Relaxed structures from a DFT study of these cases:
- the reaction MoCl5 → MoCl4* + Cl* at a full inhibitor layer of CF3COOH (bound by CF3COOH → C2OF3* + O* + ½ H2; 3.4 per nm²) on bare W(110)
- the reaction [O]* + MoCl5 → Cl* + [O]MoCl4* at a full inhibitor layer of CF3COOH (bound by CF3COOH → C2OF3* + O* + ½ H2; 3.4 per nm²) on bare W(110)
- MoCl5 adsorbed on a full inhibitor layer of CF3COOH (bound by CF3COOH → C2OF3* + O* + ½ H2; 3.4 per nm²), less one molecule per cell, on bare W(110)
- the reaction MoCl5 → MoCl4* + Cl* at a full inhibitor layer of CF3COOH (bound by CF3COOH → C2OF3* + O* + ½ H2; 3.4 per nm²), less one molecule per cell, on bare W(110)

They can include metastable forms and reference structures, such as a clean host or a free molecule. Learned potentials proposed many of the starting structures, and made any amorphous part.

A slab (C8Cl5F12MoO8W84, net moment 2.1 μB), relaxed in r2SCAN+rVV10 with the first 42 atoms held:
118
Lattice="12.9382 0 0 -5.9863 11.47 0 0 0 25" pbc="T T F"
W 3.862 0.273 6
W 11.586 0.819 6
W 6.373 1.365 6
W 1.159 1.912 6
W 8.883 2.458 6
W 3.669 3.004 6
W -1.545 3.55 6
W 6.179 4.096 6
W 0.965 4.643 6
W 8.69 5.189 6
W 3.476 5.735 6
W -1.738 6.281 6
W 5.986 6.827 6
W 0.772 7.374 6
W 8.497 7.92 6
W 3.283 8.466 6
W -1.931 9.012 6
W 5.793 9.558 6
W 0.579 10.104 6
W -4.635 10.651 6
W 3.09 11.197 6
W 0 0 8.235
W 7.724 0.546 8.235
W 2.51 1.092 8.235
W 10.235 1.639 8.235
W 5.021 2.185 8.235
W -0.193 2.731 8.235
W 7.531 3.277 8.235
W 2.317 3.823 8.235
W 10.042 4.37 8.235
W 4.828 4.916 8.235
W -0.386 5.462 8.235
W 7.338 6.008 8.235
W 2.124 6.554 8.235
W -3.09 7.101 8.235
W 4.635 7.647 8.235
W -0.579 8.193 8.235
W 7.145 8.739 8.235
W 1.931 9.285 8.235
W -3.283 9.832 8.235
W 4.441 10.378 8.235
W -0.772 10.924 8.235
W 11.613 0.802 10.416
W -1.781 6.28 10.423
W -1.913 9.019 10.44
W 3.87 0.279 10.467
W 6.388 1.387 10.495
W 1.166 1.902 10.509
W 8.903 2.456 10.462
W 3.689 3.011 10.465
W -1.543 3.551 10.465
W 6.171 4.123 10.492
W 0.965 4.63 10.466
W 8.663 5.171 10.515
W 3.463 5.744 10.471
W 5.976 6.839 10.48
W 0.758 7.367 10.47
W 8.488 7.932 10.483
W 3.283 8.478 10.488
W 5.8 9.57 10.515
W 0.59 10.127 10.475
W -4.618 10.635 10.509
W 3.09 11.199 10.486
W 2.579 1.005 12.632
W 10.34 1.723 12.6
W 4.999 2.159 12.636
W -0.448 5.517 12.618
W 2.107 6.445 12.638
W -3.079 7.107 12.589
W -0.628 8.132 12.6
W 7.787 0.559 12.738
W -0.186 2.727 12.671
W 2.365 3.818 12.696
W 9.98 4.367 12.731
W 4.831 4.885 12.672
W 7.33 6.072 12.731
W 4.582 7.661 12.689
W 7.092 8.745 12.703
W 1.919 9.198 12.711
W -3.218 9.816 12.679
W 4.426 10.509 12.7
W -0.7 10.91 12.655
W -0.059 0.139 12.766
W 7.524 3.183 12.773
O 0.184 9.503 13.831
O 9.043 5.809 13.869
O 2.881 7.817 13.874
O 2.703 10.623 13.887
C -4.443 11.121 14.141
C 9.337 2.665 14.221
O 1.013 3.606 14.22
C 6.137 3.849 14.219
C 0.911 5.056 14.171
O -4.556 9.674 14.195
O 8.119 1.908 14.311
O 6.112 5.242 14.309
Cl 5.897 8.031 14.843
Cl 5.409 11.316 14.931
F 5.163 1.934 15.146
F 2.417 1.42 15.378
C 1.988 0.134 15.493
C 5.578 3.222 15.476
C 9.71 3.149 15.602
F 10.908 3.777 15.563
C 1.105 5.582 15.578
F 0.813 6.894 15.642
F 4.506 3.859 15.947
F 2.366 5.427 16.027
F -2.991 10.883 15.996
F 8.831 4.018 16.12
F 1.012 0.14 16.426
F 0.303 4.944 16.441
F 9.813 2.13 16.468
F 6.439 3.088 16.472
Mo 5.534 9.769 16.803
Cl 3.569 8.732 17.044
Cl 7.26 8.643 17.695
Cl 5.296 11.421 18.317

A slab (C8Cl5F12MoO8W84, net moment 2.1 μB), relaxed in r2SCAN+rVV10 with the first 42 atoms held:
118
Lattice="12.9382 0 0 -5.9863 11.47 0 0 0 25" pbc="T T F"
W 3.862 0.273 6
W 11.586 0.819 6
W 6.373 1.365 6
W 1.159 1.912 6
W 8.883 2.458 6
W 3.669 3.004 6
W -1.545 3.55 6
W 6.179 4.096 6
W 0.965 4.643 6
W 8.69 5.189 6
W 3.476 5.735 6
W -1.738 6.281 6
W 5.986 6.827 6
W 0.772 7.374 6
W 8.497 7.92 6
W 3.283 8.466 6
W -1.931 9.012 6
W 5.793 9.558 6
W 0.579 10.104 6
W -4.635 10.651 6
W 3.09 11.197 6
W 0 0 8.235
W 7.724 0.546 8.235
W 2.51 1.092 8.235
W 10.235 1.639 8.235
W 5.021 2.185 8.235
W -0.193 2.731 8.235
W 7.531 3.277 8.235
W 2.317 3.823 8.235
W 10.042 4.37 8.235
W 4.828 4.916 8.235
W -0.386 5.462 8.235
W 7.338 6.008 8.235
W 2.124 6.554 8.235
W -3.09 7.101 8.235
W 4.635 7.647 8.235
W -0.579 8.193 8.235
W 7.145 8.739 8.235
W 1.931 9.285 8.235
W -3.283 9.832 8.235
W 4.441 10.378 8.235
W -0.772 10.924 8.235
W -1.77 6.287 10.418
W -1.91 9.021 10.443
W 3.869 0.277 10.462
W 11.596 0.818 10.452
W 6.382 1.378 10.485
W 1.158 1.901 10.507
W 8.906 2.461 10.474
W 3.686 3.005 10.463
W -1.541 3.554 10.471
W 6.158 4.115 10.487
W 0.968 4.63 10.469
W 8.66 5.181 10.506
W 3.463 5.737 10.474
W 5.97 6.835 10.473
W 0.765 7.366 10.467
W 8.491 7.933 10.475
W 3.284 8.475 10.483
W 5.803 9.57 10.515
W 0.59 10.128 10.48
W -4.627 10.636 10.51
W 3.091 11.21 10.503
W 2.589 0.996 12.608
W -0.422 5.525 12.624
W 2.118 6.433 12.643
W -3.067 7.106 12.575
W -0.62 8.136 12.605
W 7.814 0.573 12.748
W 10.293 1.777 12.685
W 5.012 2.155 12.659
W -0.199 2.711 12.674
W 7.509 3.21 12.689
W 2.359 3.795 12.698
W 10.052 4.369 12.712
W 4.817 4.867 12.684
W 7.34 6.076 12.714
W 4.589 7.641 12.69
W 7.108 8.723 12.676
W 1.931 9.178 12.711
W -3.218 9.809 12.683
W 4.445 10.469 12.675
W -0.686 10.908 12.654
W -0.071 0.16 12.799
O 9.042 5.807 13.838
O 0.207 9.495 13.833
O 2.895 7.809 13.88
O 2.722 10.6 13.855
C 9.005 2.957 14.232
O 0.995 3.605 14.214
C 6.022 3.583 14.173
O 6.19 4.996 14.236
C 0.933 5.06 14.178
O -4.587 9.72 14.167
C -4.417 11.178 14.151
O 9.009 1.532 14.275
Cl 6.012 7.878 14.825
Cl 5.468 11.173 14.914
F 4.872 1.854 15.217
C 5.597 3.005 15.498
C 1.955 0.094 15.551
F 2.14 1.416 15.647
C 9.378 3.514 15.613
F 10.572 4.175 15.566
C 1.139 5.543 15.597
F 0.93 6.866 15.694
F -2.91 10.951 15.96
F 8.482 4.397 16.064
F 2.382 5.29 16.053
F 4.808 3.81 16.196
F 6.594 2.605 16.283
F 0.285 4.934 16.433
F 9.51 2.548 16.519
F -4.985 11.236 16.475
Mo 5.708 9.635 16.803
Cl 3.71 8.653 17.028
Cl 7.306 8.389 17.772
Cl 5.404 11.307 18.29

A slab (C8Cl5F12MoO8W84, net moment 2.1 μB), relaxed in r2SCAN+rVV10 with the first 42 atoms held:
118
Lattice="12.9382 0 0 -5.9863 11.47 0 0 0 25" pbc="T T F"
W 3.862 0.273 6
W 11.586 0.819 6
W 6.373 1.365 6
W 1.159 1.912 6
W 8.883 2.458 6
W 3.669 3.004 6
W -1.545 3.55 6
W 6.179 4.096 6
W 0.965 4.643 6
W 8.69 5.189 6
W 3.476 5.735 6
W -1.738 6.281 6
W 5.986 6.827 6
W 0.772 7.374 6
W 8.497 7.92 6
W 3.283 8.466 6
W -1.931 9.012 6
W 5.793 9.558 6
W 0.579 10.104 6
W -4.635 10.651 6
W 3.09 11.197 6
W 0 0 8.235
W 7.724 0.546 8.235
W 2.51 1.092 8.235
W 10.235 1.639 8.235
W 5.021 2.185 8.235
W -0.193 2.731 8.235
W 7.531 3.277 8.235
W 2.317 3.823 8.235
W 10.042 4.37 8.235
W 4.828 4.916 8.235
W -0.386 5.462 8.235
W 7.338 6.008 8.235
W 2.124 6.554 8.235
W -3.09 7.101 8.235
W 4.635 7.647 8.235
W -0.579 8.193 8.235
W 7.145 8.739 8.235
W 1.931 9.285 8.235
W -3.283 9.832 8.235
W 4.441 10.378 8.235
W -0.772 10.924 8.235
W -1.771 6.287 10.418
W -1.91 9.021 10.443
W 3.869 0.277 10.464
W 11.596 0.819 10.451
W 6.381 1.376 10.485
W 1.159 1.901 10.507
W 8.906 2.461 10.474
W 3.686 3.006 10.464
W -1.542 3.555 10.473
W 6.159 4.113 10.488
W 0.968 4.63 10.468
W 8.66 5.181 10.507
W 3.464 5.738 10.474
W 5.971 6.835 10.474
W 0.765 7.366 10.467
W 8.492 7.933 10.475
W 3.284 8.476 10.481
W 5.804 9.57 10.515
W 0.59 10.128 10.479
W -4.628 10.636 10.511
W 3.092 11.211 10.503
W 2.588 0.997 12.608
W -0.42 5.524 12.624
W 2.117 6.434 12.643
W -3.067 7.106 12.576
W -0.62 8.135 12.605
W 7.812 0.572 12.749
W 10.296 1.778 12.686
W 5.015 2.153 12.659
W -0.197 2.71 12.676
W 7.51 3.209 12.69
W 2.36 3.798 12.7
W 10.051 4.369 12.715
W 4.818 4.866 12.682
W 7.343 6.074 12.715
W 4.589 7.644 12.688
W 7.106 8.721 12.68
W 1.932 9.177 12.709
W -3.218 9.811 12.684
W 4.447 10.469 12.674
W -0.685 10.906 12.654
W -0.069 0.16 12.795
O 9.043 5.807 13.841
O 0.209 9.494 13.833
O 2.893 7.807 13.879
O 2.724 10.599 13.854
C -4.42 11.166 14.149
C 9.002 2.955 14.234
O 0.996 3.604 14.217
C 6.031 3.597 14.177
O 6.177 5.011 14.244
C 0.932 5.057 14.18
O -4.583 9.71 14.172
O 9.009 1.529 14.276
Cl 5.993 7.888 14.83
Cl 5.464 11.183 14.921
F 4.899 1.846 15.206
C 1.962 0.099 15.542
C 5.595 3.014 15.496
F 2.187 1.42 15.604
C 9.386 3.509 15.611
F 10.582 4.169 15.557
C 1.139 5.545 15.596
F 0.919 6.867 15.691
F 2.387 5.306 16.049
F -2.918 10.936 15.962
F 8.496 4.394 16.069
F 4.777 3.803 16.178
F 6.586 2.637 16.3
F 0.295 4.93 16.438
F 9.522 2.543 16.516
F -4.982 11.294 16.471
Mo 5.646 9.64 16.801
Cl 3.657 8.648 17.018
Cl 7.274 8.438 17.773
Cl 5.351 11.317 18.282

A slab (C8Cl5F12MoO8W84), relaxed in r2SCAN+rVV10 with the first 42 atoms held:
118
Lattice="12.9382 0 0 -5.9863 11.47 0 0 0 25" pbc="T T F"
W 3.862 0.273 6
W 11.586 0.819 6
W 6.373 1.365 6
W 1.159 1.912 6
W 8.883 2.458 6
W 3.669 3.004 6
W -1.545 3.55 6
W 6.179 4.096 6
W 0.965 4.643 6
W 8.69 5.189 6
W 3.476 5.735 6
W -1.738 6.281 6
W 5.986 6.827 6
W 0.772 7.374 6
W 8.497 7.92 6
W 3.283 8.466 6
W -1.931 9.012 6
W 5.793 9.558 6
W 0.579 10.104 6
W -4.635 10.651 6
W 3.09 11.197 6
W 0 0 8.235
W 7.724 0.546 8.235
W 2.51 1.092 8.235
W 10.235 1.639 8.235
W 5.021 2.185 8.235
W -0.193 2.731 8.235
W 7.531 3.277 8.235
W 2.317 3.823 8.235
W 10.042 4.37 8.235
W 4.828 4.916 8.235
W -0.386 5.462 8.235
W 7.338 6.008 8.235
W 2.124 6.554 8.235
W -3.09 7.101 8.235
W 4.635 7.647 8.235
W -0.579 8.193 8.235
W 7.145 8.739 8.235
W 1.931 9.285 8.235
W -3.283 9.832 8.235
W 4.441 10.378 8.235
W -0.772 10.924 8.235
W 11.596 0.798 10.42
W -1.783 6.282 10.415
W -1.913 9.028 10.425
W 3.87 0.283 10.452
W 6.381 1.391 10.475
W 1.172 1.906 10.494
W 8.886 2.459 10.498
W 3.691 3.021 10.472
W -1.543 3.53 10.453
W 6.175 4.134 10.488
W 0.961 4.632 10.452
W 8.67 5.168 10.496
W 3.452 5.753 10.463
W 5.99 6.839 10.51
W 0.755 7.379 10.459
W 8.475 7.927 10.507
W 3.286 8.492 10.493
W 5.796 9.553 10.548
W 0.591 10.14 10.46
W -4.616 10.627 10.504
W 3.105 11.208 10.519
W 2.585 1.049 12.638
W 5.04 2.182 12.602
W -0.155 2.765 12.645
W -0.436 5.52 12.606
W 2.054 6.487 12.605
W -3.044 7.129 12.562
W -0.632 8.147 12.586
W -0.694 10.927 12.636
W -0.022 0.112 12.696
W 7.797 0.587 12.693
W 10.442 1.663 12.667
W 7.456 3.269 12.719
W 2.337 3.849 12.69
W 10.022 4.331 12.684
W 4.718 4.901 12.747
W 4.623 7.609 12.745
W 1.896 9.266 12.687
W -3.203 9.843 12.67
W 7.322 6.028 12.798
W 7.179 8.743 12.847
W 4.502 10.329 12.888
O 9.177 5.763 13.808
O 2.781 7.874 13.828
O 0.174 9.524 13.818
O 2.681 10.689 13.877
C -4.467 11.198 14.126
O 8.181 2.028 14.199
C 9.407 2.782 14.167
O 0.985 3.587 14.228
C 5.79 3.727 14.193
C 0.868 5.029 14.19
O 6.977 4.506 14.299
O -4.442 9.782 14.261
Cl 11.299 0.404 14.619
Cl 7.315 7.429 14.899
F 2.646 1.549 15.019
Cl 4.57 6.299 15.044
Mo 5.104 8.653 15.168
F 5.256 1.716 15.32
C 1.924 0.406 15.411
C 5.501 3.053 15.528
C 9.793 3.079 15.605
C 1.015 5.52 15.615
F 11.107 3.372 15.677
F 1.075 6.858 15.677
F 4.402 3.533 16.121
F 9.127 4.112 16.138
F 0.94 0.883 16.165
F 2.108 5.021 16.22
F -3.253 11.155 16.168
F 9.568 2.02 16.403
F 6.505 3.138 16.386
F -0.038 5.136 16.354
Cl 3.33 9.336 16.374
Cl 6.537 9.711 16.629
